Relaxed structures from a DFT study of AlClI adsorbed on Al-terminated γ-TiAl(110)

They can include metastable forms and reference structures, such as a clean host or a free molecule. Learned potentials proposed many of the starting structures, and made any amorphous part.

A slab (Al49ClITi36), relaxed in rev-vdW-DF2 with the first 48 atoms held:
87
Lattice="12.1905 0 0 -4.0635 11.2331 0 0 0 25" pbc="T T F"
Al 0 1.404 6
Al 4.064 1.404 6
Al 8.127 1.404 6
Al 0 4.212 6
Al 4.064 4.212 6
Al 8.127 4.212 6
Al 0 7.021 6
Al 4.064 7.021 6
Al 8.127 7.021 6
Al 0 9.829 6
Al 4.064 9.829 6
Al 8.127 9.829 6
Ti 2.032 0 7.404
Ti 6.095 0 7.404
Ti 10.159 0 7.404
Ti 2.032 2.808 7.404
Ti 6.095 2.808 7.404
Ti 10.159 2.808 7.404
Ti -2.032 5.617 7.404
Ti 2.032 5.617 7.404
Ti 6.095 5.617 7.404
Ti -2.032 8.425 7.404
Ti 2.032 8.425 7.404
Ti 6.095 8.425 7.404
Al 0 1.404 8.808
Al 4.064 1.404 8.808
Al 8.127 1.404 8.808
Al 0 4.212 8.808
Al 4.064 4.212 8.808
Al 8.127 4.212 8.808
Al 0 7.021 8.808
Al 4.064 7.021 8.808
Al 8.127 7.021 8.808
Al 0 9.829 8.808
Al 4.064 9.829 8.808
Al 8.127 9.829 8.808
Ti 2.032 0 10.212
Ti 6.095 0 10.212
Ti 10.159 0 10.212
Ti 2.032 2.808 10.212
Ti 6.095 2.808 10.212
Ti 10.159 2.808 10.212
Ti -2.032 5.617 10.212
Ti 2.032 5.617 10.212
Ti 6.095 5.617 10.212
Ti -2.032 8.425 10.212
Ti 2.032 8.425 10.212
Ti 6.095 8.425 10.212
Al 0.007 1.411 11.639
Al 4.062 1.394 11.623
Al 8.131 1.404 11.64
Al -0.004 4.212 11.643
Al 4.067 4.224 11.624
Al 8.12 4.206 11.641
Al -0.004 7.01 11.642
Al 4.068 7.032 11.634
Al 8.125 7.017 11.635
Al -0.004 9.817 11.633
Al 4.066 9.839 11.64
Al 8.13 9.833 11.634
Ti 2.084 2.811 13.029
Ti 6.047 2.808 13.031
Ti 6.09 5.622 13.048
Ti -2.038 8.4 13.045
Ti 2.032 8.425 13.049
Ti 6.101 8.452 13.043
Ti -2.024 11.229 13.043
Ti 10.191 0.027 13.067
Ti 10.155 2.808 13.083
Ti 2.06 5.62 13.053
Ti 10.129 5.588 13.074
Ti 2.002 11.229 13.05
Al 8.05 1.398 14.342
Al 0.113 1.402 14.437
Al 4.051 1.397 14.373
Al 0.082 4.212 14.353
Al 4.077 4.221 14.375
Al 0.004 7.003 14.367
Al 4.076 7.04 14.365
Al 8.106 7.027 14.36
Al -0.012 9.812 14.364
Al 4.06 9.848 14.365
Al 8.146 9.831 14.361
Al 8.001 4.225 14.46
Al 10.14 2.845 15.655
Cl 8.65 4.005 16.924
I -0.509 1.661 17.421

A slab (Al49ClITi36), relaxed in rev-vdW-DF2 with the first 48 atoms held:
87
Lattice="12.1905 0 0 -4.0635 11.2331 0 0 0 25" pbc="T T F"
Al 0 1.404 6
Al 4.064 1.404 6
Al 8.127 1.404 6
Al 0 4.212 6
Al 4.064 4.212 6
Al 8.127 4.212 6
Al 0 7.021 6
Al 4.064 7.021 6
Al 8.127 7.021 6
Al 0 9.829 6
Al 4.064 9.829 6
Al 8.127 9.829 6
Ti 2.032 0 7.404
Ti 6.095 0 7.404
Ti 10.159 0 7.404
Ti 2.032 2.808 7.404
Ti 6.095 2.808 7.404
Ti 10.159 2.808 7.404
Ti -2.032 5.617 7.404
Ti 2.032 5.617 7.404
Ti 6.095 5.617 7.404
Ti -2.032 8.425 7.404
Ti 2.032 8.425 7.404
Ti 6.095 8.425 7.404
Al 0 1.404 8.808
Al 4.064 1.404 8.808
Al 8.127 1.404 8.808
Al 0 4.212 8.808
Al 4.064 4.212 8.808
Al 8.127 4.212 8.808
Al 0 7.021 8.808
Al 4.064 7.021 8.808
Al 8.127 7.021 8.808
Al 0 9.829 8.808
Al 4.064 9.829 8.808
Al 8.127 9.829 8.808
Ti 2.032 0 10.212
Ti 6.095 0 10.212
Ti 10.159 0 10.212
Ti 2.032 2.808 10.212
Ti 6.095 2.808 10.212
Ti 10.159 2.808 10.212
Ti -2.032 5.617 10.212
Ti 2.032 5.617 10.212
Ti 6.095 5.617 10.212
Ti -2.032 8.425 10.212
Ti 2.032 8.425 10.212
Ti 6.095 8.425 10.212
Al 0.003 1.412 11.632
Al 4.066 1.4 11.642
Al 8.124 1.398 11.636
Al 0.002 4.219 11.635
Al 4.062 4.215 11.642
Al 8.125 4.204 11.632
Al -0.004 7.027 11.64
Al 4.061 7.021 11.64
Al 8.127 7.011 11.622
Al 0.004 9.829 11.642
Al 4.067 9.823 11.642
Al 8.127 9.839 11.623
Ti 2.014 0.005 13.048
Ti 10.162 2.809 13.035
Ti 6.115 5.611 13.048
Ti 10.148 5.615 13.043
Ti -2.082 8.425 13.028
Ti 6.145 8.425 13.031
Ti 10.169 0.002 13.05
Ti 2.031 2.825 13.05
Ti 6.094 2.792 13.052
Ti 2.014 5.641 13.068
Ti 2.034 8.424 13.083
Ti 2.045 11.207 13.076
Al 4.141 7.016 14.345
Al -0.002 1.415 14.363
Al 4.053 1.397 14.373
Al 8.144 1.407 14.356
Al -0.013 4.216 14.359
Al 4.071 4.221 14.371
Al 8.131 4.203 14.362
Al -0.109 7.016 14.436
Al 8.134 7.013 14.372
Al -0.086 9.829 14.355
Al 8.121 9.837 14.374
Al 4.186 9.84 14.455
Al 2.048 8.467 15.657
Cl 3.532 9.623 16.928
I 0.498 7.284 17.418

A slab (Al49ClITi36), relaxed in rev-vdW-DF2 with the first 48 atoms held:
87
Lattice="12.1905 0 0 -4.0635 11.2331 0 0 0 25" pbc="T T F"
Al 0 1.404 6
Al 4.064 1.404 6
Al 8.127 1.404 6
Al 0 4.212 6
Al 4.064 4.212 6
Al 8.127 4.212 6
Al 0 7.021 6
Al 4.064 7.021 6
Al 8.127 7.021 6
Al 0 9.829 6
Al 4.064 9.829 6
Al 8.127 9.829 6
Ti 2.032 0 7.404
Ti 6.095 0 7.404
Ti 10.159 0 7.404
Ti 2.032 2.808 7.404
Ti 6.095 2.808 7.404
Ti 10.159 2.808 7.404
Ti -2.032 5.617 7.404
Ti 2.032 5.617 7.404
Ti 6.095 5.617 7.404
Ti -2.032 8.425 7.404
Ti 2.032 8.425 7.404
Ti 6.095 8.425 7.404
Al 0 1.404 8.808
Al 4.064 1.404 8.808
Al 8.127 1.404 8.808
Al 0 4.212 8.808
Al 4.064 4.212 8.808
Al 8.127 4.212 8.808
Al 0 7.021 8.808
Al 4.064 7.021 8.808
Al 8.127 7.021 8.808
Al 0 9.829 8.808
Al 4.064 9.829 8.808
Al 8.127 9.829 8.808
Ti 2.032 0 10.212
Ti 6.095 0 10.212
Ti 10.159 0 10.212
Ti 2.032 2.808 10.212
Ti 6.095 2.808 10.212
Ti 10.159 2.808 10.212
Ti -2.032 5.617 10.212
Ti 2.032 5.617 10.212
Ti 6.095 5.617 10.212
Ti -2.032 8.425 10.212
Ti 2.032 8.425 10.212
Ti 6.095 8.425 10.212
Al 0.013 1.42 11.599
Al 8.125 1.381 11.646
Al 0 4.236 11.604
Al 4.064 4.214 11.627
Al 8.123 4.188 11.617
Al 0.005 7.044 11.638
Al 8.118 6.998 11.613
Al 8.127 9.818 11.595
Al 4.055 1.411 11.683
Al 4.053 7.022 11.658
Al -0.008 9.839 11.662
Al 4.063 9.822 11.672
Ti 1.969 0.003 13.014
Ti 10.184 2.805 12.971
Ti 2 2.899 13.032
Ti 10.151 5.601 12.995
Ti -2.095 8.424 13.004
Ti 6.159 8.402 13.045
Ti 6.193 11.214 12.996
Ti 6.139 2.76 13.091
Ti 6.134 5.539 13.057
Ti 1.98 5.675 13.091
Ti 2.021 8.486 13.144
Ti 2.018 11.192 13.104
Al 0.002 1.433 14.329
Al -0.072 4.215 14.322
Al 4.038 4.219 14.305
Al 8.2 4.183 14.345
Al 8.145 6.981 14.341
Al 8.453 1.374 14.361
Al -0.29 7.037 14.376
Al 4.312 7.006 14.371
Al 8.142 9.819 14.355
Al -0.263 9.836 14.478
Al 4.266 9.848 14.461
Al 3.542 1.432 14.574
Cl 5.78 1.456 15.322
Al 2.001 9.929 15.87
I 2.025 6.916 16.064

A slab (Al49ClITi36), relaxed in rev-vdW-DF2 with the first 48 atoms held:
87
Lattice="12.1905 0 0 -4.0635 11.2331 0 0 0 25" pbc="T T F"
Al 0 1.404 6
Al 4.064 1.404 6
Al 8.127 1.404 6
Al 0 4.212 6
Al 4.064 4.212 6
Al 8.127 4.212 6
Al 0 7.021 6
Al 4.064 7.021 6
Al 8.127 7.021 6
Al 0 9.829 6
Al 4.064 9.829 6
Al 8.127 9.829 6
Ti 2.032 0 7.404
Ti 6.095 0 7.404
Ti 10.159 0 7.404
Ti 2.032 2.808 7.404
Ti 6.095 2.808 7.404
Ti 10.159 2.808 7.404
Ti -2.032 5.617 7.404
Ti 2.032 5.617 7.404
Ti 6.095 5.617 7.404
Ti -2.032 8.425 7.404
Ti 2.032 8.425 7.404
Ti 6.095 8.425 7.404
Al 0 1.404 8.808
Al 4.064 1.404 8.808
Al 8.127 1.404 8.808
Al 0 4.212 8.808
Al 4.064 4.212 8.808
Al 8.127 4.212 8.808
Al 0 7.021 8.808
Al 4.064 7.021 8.808
Al 8.127 7.021 8.808
Al 0 9.829 8.808
Al 4.064 9.829 8.808
Al 8.127 9.829 8.808
Ti 2.032 0 10.212
Ti 6.095 0 10.212
Ti 10.159 0 10.212
Ti 2.032 2.808 10.212
Ti 6.095 2.808 10.212
Ti 10.159 2.808 10.212
Ti -2.032 5.617 10.212
Ti 2.032 5.617 10.212
Ti 6.095 5.617 10.212
Ti -2.032 8.425 10.212
Ti 2.032 8.425 10.212
Ti 6.095 8.425 10.212
Al 0.003 1.412 11.632
Al 4.065 1.401 11.642
Al 8.124 1.398 11.635
Al 0.003 4.218 11.636
Al 4.061 4.217 11.642
Al 8.124 4.205 11.632
Al -0.003 7.026 11.642
Al 4.06 7.021 11.642
Al 8.128 7.01 11.623
Al 0.003 9.829 11.64
Al 4.067 9.823 11.64
Al 8.128 9.838 11.622
Ti 2.012 0.006 13.048
Ti 10.17 0.001 13.044
Ti 10.156 2.807 13.035
Ti 6.113 5.612 13.048
Ti 10.149 5.614 13.05
Ti -2.081 8.424 13.03
Ti 6.146 8.425 13.029
Ti 2.033 2.825 13.052
Ti 6.096 2.791 13.05
Ti 2.018 5.643 13.077
Ti 2.029 8.425 13.083
Ti 2.049 11.209 13.068
Al -0.077 9.834 14.345
Al -0.004 1.414 14.362
Al 4.056 1.395 14.371
Al 8.14 1.401 14.359
Al -0.017 4.208 14.355
Al 4.075 4.219 14.374
Al 8.129 4.202 14.363
Al 4.149 7.02 14.355
Al 8.134 7.013 14.374
Al 4.171 9.833 14.435
Al 8.12 9.837 14.372
Al -0.124 7.007 14.455
Al 2.014 8.379 15.656
Cl 0.524 7.216 16.92
I 3.555 9.562 17.423
